Relaxed crystal structures

PdPtS2 (Pmmm), relaxed in r2SCAN+rVV10:
{"group": "Pmmm", "cell": {"a": 3.476, "b": 3.469, "c": 6.149}, "sites": [["Pd", "1e", 0, 0.5, 0], ["Pt", "1d", 0.5, 0, 0.5], ["S", "2q", 0, 0, 0.2523]]}

PdSCl (C2/m), relaxed in r2SCAN+rVV10:
{"group": "C2/m", "cell": {"a": 7.596, "b": 3.374, "c": 9.91, "beta": 92.27}, "sites": [["Pd", "4i", 0.5337, 0, 0.2131], ["S", "4i", 0.9172, 0, 0.0835], ["Cl", "4i", 0.1525, 0, 0.3595]]}

PdSCl (C2/m), relaxed in r2SCAN+rVV10:
{"group": "C2/m", "cell": {"a": 12.658, "b": 3.354, "c": 6.922, "beta": 121.71}, "sites": [["Pd", "4i", 0.6928, 0, 0.2215], ["S", "4i", 0.0602, 0, 0.1776], ["Cl", "4i", 0.3425, 0, 0.2867]]}

Pd3S4Cl2 (C2/m), relaxed in r2SCAN+rVV10:
{"group": "C2/m", "cell": {"a": 7.492, "b": 3.404, "c": 14.262, "beta": 89.68}, "sites": [["Pd", "2a", 0, 0, 0], ["Pd", "4i", 0.0558, 0, 0.3002], ["S", "4i", 0.6211, 0, 0.0929], ["S", "4i", 0.4478, 0, 0.21], ["Cl", "4i", 0.6623, 0, 0.4022]]}

Pd3S4Cl2 (C2/m), relaxed in r2SCAN+rVV10:
{"group": "C2/m", "cell": {"a": 12.59, "b": 3.382, "c": 8.548, "beta": 91.16}, "sites": [["Pd", "2a", 0, 0, 0], ["Pd", "4i", 0.2693, 0, 0.3104], ["S", "4i", 0.6267, 0, 0.033], ["S", "4i", 0.6488, 0, 0.2765], ["Cl", "4i", 0.9011, 0, 0.3544]]}

Pd2S3Cl (C2/m), relaxed in r2SCAN+rVV10:
{"group": "C2/m", "cell": {"a": 12.436, "b": 3.403, "c": 11.675, "beta": 73.25}, "sites": [["Pd", "4i", 0.1105, 0, 0.1166], ["Pd", "4i", 0.3109, 0, 0.3561], ["S", "4i", 0.4896, 0, 0.092], ["S", "4i", 0.7308, 0, 0.1435], ["S", "4i", 0.6966, 0, 0.3306], ["Cl", "4i", 0.9349, 0, 0.3869]]}

Pd3S4Cl2 (C2/m), relaxed in r2SCAN+rVV10:
{"group": "C2/m", "cell": {"a": 12.311, "b": 3.389, "c": 10.615, "beta": 125.16}, "sites": [["Pd", "2a", 0, 0, 0], ["Pd", "4i", 0.1098, 0, 0.6884], ["S", "4i", 0.3844, 0, 0.0276], ["S", "4i", 0.4897, 0, 0.2682], ["Cl", "4i", 0.282, 0, 0.3615]]}

Pd2S3Cl (C2/m), relaxed in r2SCAN+rVV10:
{"group": "C2/m", "cell": {"a": 12.267, "b": 3.408, "c": 11.652, "beta": 103.89}, "sites": [["Pd", "4i", 0.1702, 0, 0.1136], ["Pd", "4i", 0.486, 0, 0.3582], ["S", "4i", 0.5361, 0, 0.0908], ["S", "4i", 0.8056, 0, 0.1411], ["S", "4i", 0.8573, 0, 0.3266], ["Cl", "4i", 0.1272, 0, 0.3899]]}
